Relaxed structures from a DFT study of interstitial H in amorphous In-Ga-Zn oxide (In:Ga:Zn = 3:1:1)

They can include metastable forms and reference structures, such as a clean host or a free molecule. Learned potentials proposed many of the starting structures, and made any amorphous part.

A periodic cell (Ga14HIn42O98Zn14, charge +1), relaxed in HSE06:
169
Lattice="12.9995 0 0 0 12.9995 0 0 0 12.9995" pbc="T T T"
Ga 8.08 11.033 0.008
O 2.453 2.399 0.15
O 4.995 5.526 0.121
O 12.601 2.291 0.278
In 1.71 11.301 0.432
O 8.125 6.65 0.494
In 0.927 3.915 0.578
In 9.12 4.561 0.584
O 9.78 2.562 0.737
O 8.673 9.409 0.682
O 8.936 12.444 0.651
In 12.752 8.866 0.849
Zn 3.86 1.186 0.877
In 5.647 3.836 1.063
Zn 6.908 8.58 1.15
O 3.583 10.397 1.109
O 11.361 10.765 1.102
Ga 5.248 11.253 1.14
O 2.487 4.875 1.408
O 0.27 6.896 1.417
O 10.956 7.908 1.554
Zn 4.887 6.666 1.744
O 0.993 12.981 1.742
O 4.866 12.878 1.806
O 7.473 4.182 1.938
O 3.107 7.715 1.869
In 11.42 2.371 1.964
O 0.896 10.173 2.029
O 12.493 4.388 2.11
O 6.515 10.375 2.105
Ga 1.831 6.4 2.178
O 4.534 2.508 2.259
Ga 11.612 6.209 2.262
O 9.94 5.346 2.357
In 9.999 9.674 2.404
Ga 9.047 12.997 2.356
O 10.839 0.449 2.626
In 12.336 11.892 2.624
O 6.4 7.47 2.731
In 8.259 6.484 2.856
O 7.728 1.137 2.953
O 4.798 5.136 3.004
In 2.756 9.627 3.017
In 3.145 3.871 3.229
O 9.026 11.397 3.444
In 5.572 0.969 3.463
In 7.988 3.148 3.584
In 1.825 0.477 3.669
O 1.528 2.611 3.704
O 9.16 8.239 3.669
O 1.597 5.601 3.835
O 11.242 2.91 3.943
O 11.637 10.318 3.948
In 7.109 10.806 4.047
O 11.791 6.649 4.065
O 2.409 11.444 4.093
In 0.03 4.02 4.184
O 7.668 5.215 4.517
Zn 5.876 8.179 4.468
O 1.509 8.733 4.508
O 4.297 9.42 4.476
O 3.686 0.859 4.598
O 5.84 12.257 4.645
O 0.086 12.693 4.569
O 6.149 2.784 4.668
In 5.561 5.001 4.926
Zn 10.339 11.334 5.043
In 0.544 6.95 5.101
In 10.62 8.065 5.203
Ga 10.505 1.918 5.274
In 0.653 10.52 5.306
O 8.804 2.579 5.393
O 3.603 4.089 5.434
O 6.954 9.401 5.475
In 4.005 11.657 5.461
O 5.115 6.897 5.798
O 10.254 0.142 5.863
In 3.291 8.422 6.033
O 0.06 4.831 6.125
Zn 8.771 5.107 6.12
In 3.32 2.147 6.201
O 9.885 9.843 6.207
Ga 6.955 2.35 6.285
O 11.881 2.214 6.481
O 9.395 6.954 6.469
O 12.36 8.103 6.478
In 12.78 0.314 6.63
O 2.009 6.919 6.581
O 2.48 10.308 6.587
O 1.874 0.718 6.725
Zn 8.22 8.778 6.733
O 12.449 11.256 6.859
O 7.372 0.743 7.084
O 5.15 2.139 7.238
Ga 11.881 3.936 7.238
O 7.25 3.994 7.172
In 2.671 5.069 7.157
Ga 9.128 0.312 7.332
O 10.093 4.336 7.351
O 4.52 11.911 7.484
O 2.328 3.16 8.007
In 5.587 7.032 7.957
In 10.909 10.45 8.028
O 4.527 5.295 8.09
In 0.105 7.243 8.197
O 7.459 7.626 8.157
O 3.97 8.42 8.183
In 5.622 0.421 8.371
Zn 5.542 3.756 8.404
O 9.399 11.879 8.417
In 3.255 10.527 8.501
In 9.479 6.912 8.579
O 9.583 1.557 8.67
In 8.657 3.429 8.722
O 12.772 0.632 8.775
In 1.966 1.063 8.772
O 9.619 9.03 8.79
O 1.587 5.898 8.932
O 12.371 3.76 9.008
O 11.456 6.582 9.252
O 1.124 8.688 9.297
O 1.993 11.986 9.397
Zn 11.472 1.863 9.464
Zn 2.672 7.523 9.479
O 6.731 2.85 9.618
O 3.992 0.979 9.784
In 1.351 4.036 9.81
O 8.966 5.207 9.78
O 6.733 12.495 9.847
Zn 0.127 12.052 9.902
O 11.851 10.662 9.954
Ga 8.519 9.358 10.188
O 6.7 9.52 10.195
In 8.827 12.805 10.205
O 5.858 6.345 10.444
O 4.203 10.674 10.443
In 11.103 4.957 10.525
O 1.527 2.014 10.62
Ga 5.96 11.1 10.717
O 3.319 4.362 10.784
Zn 0.052 9.197 10.763
Zn 3.32 12.351 10.8
O 10.664 2.931 10.89
O 8.775 7.722 10.974
Zn 5.625 8.206 11.067
O 3.503 7.367 11.208
O 10.65 0.181 11.32
In 3.578 2.401 11.306
O 8.976 10.854 11.284
Ga 6.915 2.544 11.413
Ga 4.352 5.715 11.425
In 7.684 5.976 11.366
O 8.241 1.329 11.519
O 0.144 4.399 11.62
H 12.648 3.557 11.679
In 11.142 11.224 12.018
O 0.209 12.084 12.013
Ga 9.959 1.73 12.113
O 11.598 8.976 12.056
O 7.536 4.094 12.202
O 10.447 5.67 12.348
O 5.357 2.368 12.428
O 1.413 9.374 12.411
O 6.284 11.298 12.547
In 0.963 0.968 12.553
O 2.883 12.851 12.557
In 9.914 7.712 12.73
In 3.304 8.613 12.891
O 5.377 8.42 12.953

A periodic cell (Ga14HIn42O98Zn14, charge +1), relaxed in r2SCAN:
169
Lattice="12.9995 0 0 0 12.9995 0 0 0 12.9995" pbc="T T T"
Ga 8.069 11.019 0.03
O 4.968 5.554 0.117
O 12.362 2.141 0.152
O 2.331 2.417 0.177
In 0.803 4.013 0.358
In 1.72 11.297 0.423
O 8.105 6.662 0.491
In 9.084 4.502 0.558
O 8.899 12.469 0.625
O 8.683 9.391 0.661
O 9.786 2.521 0.756
Zn 3.785 1.167 0.912
In 12.759 8.842 0.857
In 5.605 3.855 1.087
Zn 6.914 8.536 1.096
O 3.592 10.389 1.088
O 11.35 10.75 1.104
Ga 5.257 11.251 1.138
O 2.419 4.825 1.365
O 0.239 6.851 1.413
O 10.943 7.896 1.573
O 0.984 0 1.726
Zn 4.859 6.667 1.754
O 3.095 7.702 1.836
O 4.835 12.861 1.823
O 7.457 4.189 1.942
O 0.89 10.181 2.031
In 11.398 2.407 2.07
O 12.491 4.302 2.054
Ga 1.828 6.368 2.133
O 6.55 10.365 2.074
O 4.478 2.484 2.246
Ga 11.584 6.182 2.248
Ga 9.037 0.02 2.332
O 9.931 5.298 2.342
In 9.973 9.672 2.402
O 10.837 0.454 2.639
In 12.336 11.869 2.628
O 6.377 7.47 2.705
In 8.242 6.463 2.821
O 7.723 1.156 2.946
O 4.773 5.11 2.973
In 2.782 9.632 3.002
In 3.078 3.849 3.19
O 9.02 11.417 3.432
In 5.568 0.965 3.468
In 8.001 3.162 3.603
In 1.815 0.461 3.68
O 9.124 8.23 3.665
O 1.485 2.588 3.795
O 1.588 5.594 3.813
O 11.177 2.997 4.03
O 11.6 10.266 3.96
O 11.783 6.567 4.072
In 7.101 10.781 4.05
O 2.411 11.439 4.095
In 0.015 4.059 4.203
O 4.341 9.424 4.446
O 7.656 5.225 4.51
Zn 5.914 8.164 4.454
O 1.529 8.733 4.465
O 3.69 0.847 4.604
O 0.055 12.661 4.561
O 6.13 2.79 4.658
O 5.854 12.257 4.667
In 5.524 4.978 4.927
Zn 10.318 11.364 5.026
In 0.552 6.982 5.069
In 10.63 8.116 5.169
In 0.657 10.485 5.33
Ga 10.48 1.964 5.362
O 8.758 2.556 5.439
O 3.556 4.091 5.404
O 6.956 9.381 5.503
In 4.004 11.674 5.496
O 5.124 6.899 5.778
O 10.278 0.153 5.904
In 3.353 8.41 6.02
Zn 8.756 5.181 6.101
In 3.273 2.15 6.191
O 0.128 4.863 6.175
O 9.853 9.888 6.198
Ga 6.912 2.354 6.298
O 12.383 8.192 6.438
O 11.888 2.248 6.526
O 9.435 6.992 6.467
In 12.751 0.308 6.624
O 1.998 6.964 6.57
O 2.498 10.291 6.579
O 1.86 0.669 6.708
Zn 8.234 8.757 6.754
O 12.482 11.245 6.892
O 7.348 0.74 7.1
O 7.198 4.037 7.149
In 2.568 5.053 7.115
O 5.122 2.14 7.229
Ga 11.89 3.991 7.253
O 10.089 4.377 7.3
Ga 9.103 0.307 7.354
O 4.519 11.898 7.537
O 2.296 3.136 8.011
O 4.455 5.29 8.039
In 5.606 6.979 7.965
In 10.911 10.45 8.015
In 0.126 7.294 8.171
O 7.487 7.577 8.162
O 4.006 8.408 8.182
In 5.618 0.437 8.409
Zn 5.446 3.76 8.403
In 3.218 10.483 8.528
O 9.415 11.9 8.468
In 9.527 6.882 8.602
O 9.565 1.598 8.652
In 8.631 3.489 8.67
O 12.741 0.62 8.781
In 1.945 1.067 8.767
O 9.619 9.025 8.766
O 1.587 5.909 8.896
O 12.361 3.735 9.013
O 11.508 6.57 9.254
O 1.196 8.744 9.27
Zn 11.457 1.917 9.371
Zn 2.698 7.483 9.428
O 1.984 11.983 9.415
O 6.664 2.862 9.583
O 3.985 0.971 9.798
O 8.989 5.196 9.805
In 1.345 4.075 9.874
Zn 0.116 12.032 9.885
O 6.761 12.574 9.941
O 11.856 10.63 9.955
O 6.713 9.556 10.144
Ga 8.531 9.377 10.17
In 8.882 12.837 10.273
O 5.858 6.349 10.387
O 4.205 10.653 10.476
O 1.501 2.003 10.629
In 11.303 4.931 10.636
O 3.395 4.329 10.734
Ga 5.966 11.122 10.718
Zn 0.098 9.177 10.755
Zn 3.328 12.341 10.8
O 10.543 2.916 10.854
H 8.994 2.241 11.033
O 8.792 7.739 10.96
Zn 5.61 8.231 10.98
O 3.518 7.365 11.162
In 3.532 2.374 11.341
In 7.687 5.997 11.339
O 8.992 10.865 11.291
O 10.708 0.174 11.373
O 8.337 1.58 11.386
Ga 6.795 2.613 11.385
Ga 4.364 5.713 11.402
O 0.255 4.733 11.539
O 11.624 8.936 12.044
In 11.157 11.165 12.013
O 0.221 12.047 12.004
O 7.434 4.128 12.21
Ga 10.67 1.776 12.301
O 10.433 5.64 12.384
O 1.413 9.357 12.402
In 0.941 0.953 12.534
O 5.322 2.33 12.461
O 6.285 11.318 12.545
O 2.901 12.879 12.557
In 9.922 7.696 12.727
In 3.327 8.61 12.848
O 5.408 8.448 12.878

A periodic cell (Ga14HIn42O98Zn14, charge +1), relaxed in HSE06:
169
Lattice="12.9995 0 0 0 12.9995 0 0 0 12.9995" pbc="T T T"
Ga 8.077 11.018 0.032
O 2.34 2.413 0.148
O 4.936 5.533 0.129
O 12.38 2.123 0.158
In 0.798 3.994 0.352
In 1.71 11.291 0.436
O 8.11 6.657 0.521
In 9.078 4.513 0.568
O 8.865 12.477 0.64
O 9.814 2.55 0.736
O 8.676 9.401 0.694
Zn 3.807 1.17 0.881
In 12.75 8.845 0.858
In 5.606 3.851 1.074
Zn 6.903 8.55 1.13
O 3.574 10.382 1.103
O 11.347 10.763 1.101
Ga 5.241 11.24 1.14
O 2.389 4.808 1.373
O 0.225 6.857 1.413
O 10.943 7.904 1.568
O 0.981 12.988 1.74
Zn 4.859 6.666 1.755
O 3.071 7.69 1.846
O 4.84 12.863 1.805
O 7.452 4.149 1.923
O 12.492 4.293 2.048
O 0.883 10.17 2.028
In 11.392 2.412 2.063
Ga 1.807 6.354 2.129
O 6.509 10.355 2.099
O 4.485 2.487 2.231
Ga 9.029 0.011 2.341
O 9.934 5.307 2.339
Ga 11.583 6.195 2.26
In 9.991 9.672 2.419
O 10.827 0.461 2.627
In 12.322 11.889 2.621
O 6.383 7.453 2.721
In 8.254 6.473 2.829
O 7.707 1.141 2.948
O 4.764 5.104 2.975
In 2.75 9.618 3.012
In 3.089 3.848 3.181
In 5.555 0.962 3.449
O 9.01 11.408 3.435
In 7.962 3.144 3.59
In 1.815 0.465 3.674
O 9.161 8.215 3.673
O 1.514 2.588 3.779
O 1.573 5.596 3.809
O 11.599 10.316 3.936
O 11.237 2.95 4.033
In 7.096 10.803 4.038
O 11.788 6.597 4.069
O 2.415 11.443 4.087
In 0.042 4.042 4.184
O 7.648 5.208 4.487
Zn 5.886 8.172 4.457
O 1.488 8.758 4.503
O 4.298 9.397 4.451
O 3.681 0.849 4.601
O 5.835 12.257 4.639
O 0.075 12.672 4.571
O 6.12 2.777 4.655
In 5.527 4.989 4.908
Zn 10.315 11.343 5.041
In 0.55 6.968 5.085
In 10.618 8.061 5.205
Ga 10.479 1.944 5.349
In 0.671 10.538 5.314
O 8.763 2.552 5.397
O 3.577 4.092 5.411
O 6.958 9.397 5.468
In 4.003 11.69 5.474
O 5.139 6.89 5.785
O 10.243 0.142 5.895
In 3.314 8.431 6.031
O 0.095 4.836 6.138
Zn 8.751 5.142 6.087
In 3.292 2.157 6.188
O 9.877 9.852 6.216
Ga 6.92 2.342 6.281
O 11.859 2.206 6.55
O 2.03 6.93 6.538
O 9.391 6.965 6.479
O 12.352 8.088 6.471
In 12.773 0.307 6.635
O 2.514 10.331 6.581
O 1.867 0.705 6.72
Zn 8.217 8.767 6.733
O 12.462 11.246 6.871
O 7.355 0.743 7.101
O 7.217 4.011 7.135
In 2.635 5.063 7.138
O 5.132 2.14 7.227
Ga 11.887 3.967 7.231
O 10.089 4.338 7.279
Ga 9.105 0.305 7.362
O 4.556 11.933 7.499
In 5.601 7.027 7.946
O 2.325 3.154 8.011
In 10.912 10.451 8.031
O 4.5 5.319 8.065
In 0.09 7.235 8.2
O 7.47 7.633 8.173
O 3.989 8.436 8.171
In 5.633 0.453 8.413
Zn 5.485 3.769 8.379
In 3.293 10.544 8.498
O 9.425 11.903 8.477
In 9.506 6.894 8.598
O 9.562 1.593 8.659
In 8.641 3.483 8.656
O 12.764 0.618 8.781
In 1.958 1.085 8.767
O 9.654 9.017 8.809
O 1.596 5.902 8.88
O 12.371 3.739 8.993
Zn 11.467 1.923 9.343
O 11.47 6.533 9.263
O 1.122 8.681 9.285
Zn 2.676 7.516 9.444
O 2.01 11.996 9.39
O 6.688 2.876 9.583
O 3.996 0.993 9.797
O 8.957 5.203 9.764
In 1.341 4.082 9.866
Zn 0.145 12.028 9.883
O 6.779 12.584 9.935
O 11.864 10.645 9.961
Ga 8.539 9.375 10.185
O 6.724 9.564 10.178
In 8.897 12.838 10.28
O 5.871 6.367 10.438
O 4.238 10.707 10.435
O 1.516 2.011 10.619
In 11.301 4.919 10.638
O 3.381 4.354 10.742
Ga 5.992 11.139 10.724
O 10.562 2.912 10.844
Zn 0.069 9.162 10.77
Zn 3.328 12.365 10.798
H 9.008 2.234 11.029
O 8.768 7.749 10.998
Zn 5.641 8.235 11.036
O 3.51 7.378 11.175
In 3.537 2.407 11.32
In 7.714 5.983 11.329
O 8.999 10.869 11.301
O 10.7 0.169 11.396
O 8.347 1.584 11.377
Ga 6.813 2.623 11.38
Ga 4.363 5.731 11.408
O 0.245 4.708 11.537
In 11.17 11.17 12.015
O 0.232 12.054 12.008
O 11.604 8.945 12.063
O 7.446 4.135 12.207
Ga 10.691 1.784 12.294
O 10.376 5.643 12.342
O 5.324 2.348 12.435
O 1.407 9.356 12.418
In 0.96 0.95 12.526
O 6.287 11.299 12.556
O 2.888 12.859 12.563
In 9.904 7.697 12.748
O 5.378 8.438 12.923
In 3.304 8.596 12.873

A periodic cell (Ga14HIn42O98Zn14, charge +1), relaxed in r2SCAN:
169
Lattice="12.9995 0 0 0 12.9995 0 0 0 12.9995" pbc="T T T"
O 5.121 5.621 0.029
Ga 8.114 11.061 0.006
O 2.434 2.41 0.132
O 12.542 2.312 0.208
In 0.833 4.024 0.359
In 1.709 11.305 0.416
In 9.112 4.617 0.506
O 8.986 12.469 0.644
O 8.173 6.732 0.723
O 8.661 9.439 0.713
O 9.756 2.604 0.752
In 12.76 8.865 0.858
Zn 3.607 1.14 1.029
In 5.478 3.84 1.141
O 3.641 10.376 1.074
O 11.382 10.756 1.114
Ga 5.254 11.328 1.144
Zn 6.854 8.721 1.21
O 2.487 4.846 1.33
O 0.268 6.907 1.422
O 10.938 7.898 1.579
O 1.033 0.005 1.745
O 7.417 4.111 1.778
Zn 4.872 6.673 1.823
O 3.147 7.703 1.83
O 4.791 12.908 1.839
In 11.439 2.404 1.945
O 0.917 10.19 2.038
O 12.509 4.396 2.068
Ga 1.844 6.377 2.106
Ga 11.589 6.169 2.229
O 6.488 10.44 2.151
O 4.398 2.478 2.303
Ga 9.072 0.011 2.363
O 9.909 5.29 2.378
In 10.002 9.676 2.416
O 10.863 0.468 2.645
In 12.354 11.883 2.641
O 6.374 7.522 2.728
O 7.724 1.129 2.932
In 8.289 6.536 2.899
O 4.791 5.098 2.962
In 2.79 9.646 3.011
In 3.04 3.877 3.237
In 5.572 0.989 3.481
In 8.044 3.176 3.479
O 9.054 11.41 3.468
In 1.807 0.468 3.72
O 9.148 8.275 3.732
O 1.465 2.591 3.807
O 1.629 5.59 3.786
O 11.18 2.959 3.925
O 11.633 10.245 3.976
O 11.808 6.556 4.067
In 7.134 10.841 4.106
O 2.415 11.434 4.121
In 12.97 4.053 4.184
O 7.672 5.208 4.472
Zn 5.916 8.2 4.479
O 1.552 8.716 4.469
O 4.345 9.442 4.464
O 3.694 0.841 4.616
O 6.177 2.803 4.613
O 0.061 12.636 4.58
O 5.861 12.295 4.701
In 5.556 4.963 4.935
In 0.591 6.948 5.065
Zn 10.37 11.295 5.084
In 10.669 8.062 5.201
Ga 10.518 1.906 5.258
O 8.803 2.547 5.328
In 0.651 10.452 5.344
O 3.593 4.076 5.393
O 6.958 9.412 5.524
In 4.005 11.676 5.502
O 5.154 6.903 5.787
O 10.299 0.115 5.874
In 3.372 8.394 6.022
Zn 8.802 5.094 6.079
In 3.304 2.132 6.208
Ga 7.001 2.334 6.223
O 0.146 4.839 6.159
O 9.877 9.813 6.267
O 11.941 2.208 6.417
O 12.423 8.145 6.439
O 9.451 6.922 6.476
In 12.769 0.278 6.647
O 2.057 6.93 6.556
O 2.507 10.248 6.603
O 1.895 0.616 6.72
Zn 8.238 8.705 6.715
O 12.441 11.213 6.891
O 7.417 0.743 7.079
O 7.295 3.993 7.115
In 2.61 5.023 7.111
O 5.185 2.123 7.187
Ga 11.941 3.904 7.245
Ga 9.156 0.238 7.336
O 10.139 4.283 7.271
O 4.537 11.877 7.539
O 2.346 3.097 7.984
O 4.533 5.213 7.973
In 5.64 6.925 7.991
In 10.899 10.408 8.089
In 0.086 7.22 8.18
O 7.514 7.582 8.154
O 4.046 8.386 8.302
In 5.656 0.435 8.367
Zn 5.578 3.726 8.373
In 3.248 10.474 8.527
O 9.361 11.819 8.455
In 8.74 3.342 8.637
In 9.508 6.855 8.623
O 9.659 1.479 8.663
O 12.794 0.6 8.795
In 1.995 1.029 8.773
O 1.606 5.871 8.867
O 12.437 3.682 8.995
O 9.71 8.938 8.953
O 11.488 6.51 9.271
O 1.122 8.702 9.264
Zn 2.623 7.475 9.423
O 2.026 11.937 9.441
Zn 11.537 1.857 9.522
O 6.792 2.838 9.55
O 9.131 5.08 9.746
O 4.034 0.916 9.806
In 1.387 4.026 9.863
Zn 0.153 12.024 9.914
O 6.74 12.564 9.9
O 11.87 10.653 9.985
O 6.695 9.595 10.058
Ga 8.483 9.301 10.238
In 8.827 12.874 10.229
O 5.695 6.474 10.333
O 4.24 10.546 10.527
O 1.576 1.978 10.619
H 8.58 4.993 10.577
Zn 5.252 8.443 10.63
O 3.399 4.29 10.714
In 11.414 4.908 10.702
Ga 6.005 11.139 10.734
Zn 0.079 9.177 10.771
Zn 3.363 12.291 10.82
O 10.64 2.951 10.852
O 8.558 7.674 11.119
O 3.364 7.365 11.21
O 10.654 0.204 11.332
In 3.65 2.337 11.347
Ga 4.255 5.73 11.343
O 8.965 10.853 11.288
Ga 7.017 2.801 11.378
O 8.259 1.476 11.529
O 0.379 4.801 11.521
O 7.721 4.48 11.859
In 6.967 6.526 12.037
In 11.134 11.232 12.02
O 0.204 12.086 12.013
Ga 10.006 1.781 12.129
O 11.604 8.967 12.053
O 5.466 2.602 12.381
O 1.435 9.377 12.408
In 0.923 1.002 12.502
O 10.598 5.706 12.46
O 6.303 11.326 12.569
O 2.898 12.845 12.552
In 9.939 7.708 12.702
O 5.557 8.338 12.72
In 3.382 8.625 12.868

A periodic cell (Ga14HIn42O98Zn14, charge +1), relaxed in HSE06:
169
Lattice="12.9995 0 0 0 12.9995 0 0 0 12.9995" pbc="T T T"
O 5.121 5.613 0.024
Ga 8.119 11.054 0.02
O 2.459 2.409 0.095
O 12.594 2.292 0.25
In 0.833 4.014 0.354
In 1.691 11.304 0.434
In 9.115 4.617 0.516
O 9.79 2.622 0.73
O 8.165 6.723 0.734
O 8.659 9.442 0.747
O 8.954 12.474 0.66
In 12.748 8.87 0.865
Zn 3.641 1.147 0.988
In 5.482 3.837 1.124
O 3.62 10.372 1.09
O 11.381 10.769 1.111
Ga 5.239 11.315 1.143
Zn 6.851 8.717 1.231
O 2.464 4.835 1.334
O 0.26 6.918 1.421
O 10.938 7.905 1.577
O 7.418 4.068 1.753
Zn 4.876 6.678 1.817
O 3.13 7.691 1.837
O 4.809 12.914 1.812
O 1.022 12.985 1.768
In 11.441 2.399 1.941
O 0.915 10.173 2.04
O 12.506 4.402 2.062
Ga 1.825 6.365 2.103
Ga 11.591 6.177 2.239
O 6.453 10.427 2.164
O 4.407 2.485 2.287
Ga 9.06 -0.001 2.374
O 9.909 5.303 2.374
In 10.019 9.672 2.437
O 10.847 0.471 2.642
In 12.335 11.904 2.639
O 6.384 7.506 2.744
O 7.709 1.117 2.933
O 4.79 5.092 2.947
In 8.301 6.543 2.907
In 2.761 9.633 3.026
In 3.053 3.88 3.23
In 5.561 0.985 3.461
In 8.008 3.158 3.466
O 9.036 11.397 3.469
In 1.808 0.475 3.71
O 9.189 8.253 3.743
O 1.493 2.595 3.788
O 1.622 5.591 3.781
O 11.24 2.916 3.924
O 11.632 10.302 3.948
O 11.819 6.583 4.063
In 7.12 10.851 4.09
O 2.426 11.441 4.113
In 12.996 4.044 4.158
O 7.67 5.19 4.447
Zn 5.895 8.195 4.491
O 1.508 8.747 4.513
O 4.307 9.404 4.467
O 3.685 0.848 4.611
O 6.17 2.792 4.605
O 0.087 12.646 4.595
O 5.84 12.29 4.669
In 5.563 4.973 4.904
In 0.591 6.934 5.084
Zn 10.361 11.273 5.096
Ga 10.519 1.884 5.24
In 10.655 7.996 5.245
O 8.809 2.542 5.285
In 0.669 10.515 5.328
O 3.619 4.078 5.393
O 6.969 9.42 5.491
In 4.003 11.704 5.488
O 5.181 6.88 5.798
O 10.262 0.104 5.859
In 3.336 8.422 6.037
O 0.11 4.81 6.119
Zn 8.797 5.062 6.069
In 3.319 2.143 6.203
Ga 7.011 2.323 6.201
O 9.906 9.776 6.282
O 11.911 2.163 6.439
O 2.103 6.892 6.505
O 9.412 6.892 6.505
O 12.389 8.028 6.481
O 2.53 10.3 6.605
In 12.792 0.276 6.659
O 1.905 0.652 6.732
Zn 8.226 8.72 6.714
O 12.432 11.213 6.878
O 7.425 0.75 7.078
O 7.309 3.965 7.1
In 2.68 5.035 7.13
O 5.192 2.124 7.18
Ga 11.936 3.878 7.219
Ga 9.16 0.237 7.34
O 10.135 4.239 7.254
O 4.578 11.923 7.506
O 2.376 3.118 7.98
O 4.565 5.243 8.022
In 5.628 6.972 7.984
In 10.899 10.405 8.102
In 0.032 7.156 8.226
O 7.495 7.62 8.168
Zn 5.61 3.735 8.342
O 4.018 8.415 8.258
In 5.675 0.464 8.376
In 3.33 10.538 8.501
O 9.374 11.822 8.457
In 8.742 3.329 8.619
In 9.47 6.861 8.641
O 9.655 1.472 8.671
O 12.817 0.596 8.795
In 2.007 1.048 8.773
O 1.609 5.874 8.845
O 12.446 3.687 8.97
O 9.718 8.934 8.978
O 11.432 6.475 9.302
O 1.038 8.638 9.281
Zn 2.601 7.516 9.419
O 2.052 11.951 9.417
Zn 11.55 1.869 9.49
O 6.804 2.843 9.545
O 9.086 5.067 9.723
O 4.042 0.942 9.809
In 1.377 4.042 9.849
Zn 0.179 12.016 9.909
O 6.76 12.574 9.89
O 11.874 10.665 9.99
O 6.706 9.603 10.091
In 8.841 12.869 10.232
Ga 8.492 9.302 10.259
O 5.707 6.5 10.365
O 4.269 10.601 10.491
O 1.585 1.996 10.603
H 8.556 4.973 10.559
O 3.374 4.333 10.726
In 11.402 4.895 10.719
Zn 5.29 8.454 10.719
Ga 6.029 11.159 10.738
Zn 0.049 9.164 10.79
Zn 3.36 12.317 10.822
O 10.67 2.942 10.852
O 3.376 7.406 11.204
O 8.548 7.684 11.152
In 3.655 2.385 11.316
Ga 4.254 5.763 11.341
O 8.969 10.853 11.303
O 10.639 0.192 11.351
Ga 7.023 2.802 11.369
O 8.264 1.481 11.515
O 0.364 4.775 11.518
O 7.731 4.473 11.864
In 6.982 6.496 12.049
In 11.146 11.236 12.024
O 0.211 12.098 12.015
Ga 10.002 1.783 12.115
O 11.583 8.975 12.074
O 5.463 2.616 12.358
O 10.57 5.709 12.45
O 1.422 9.381 12.425
In 0.95 1.004 12.482
O 6.306 11.31 12.576
O 2.877 12.824 12.563
In 9.932 7.705 12.72
O 5.518 8.332 12.771
In 3.347 8.62 12.897
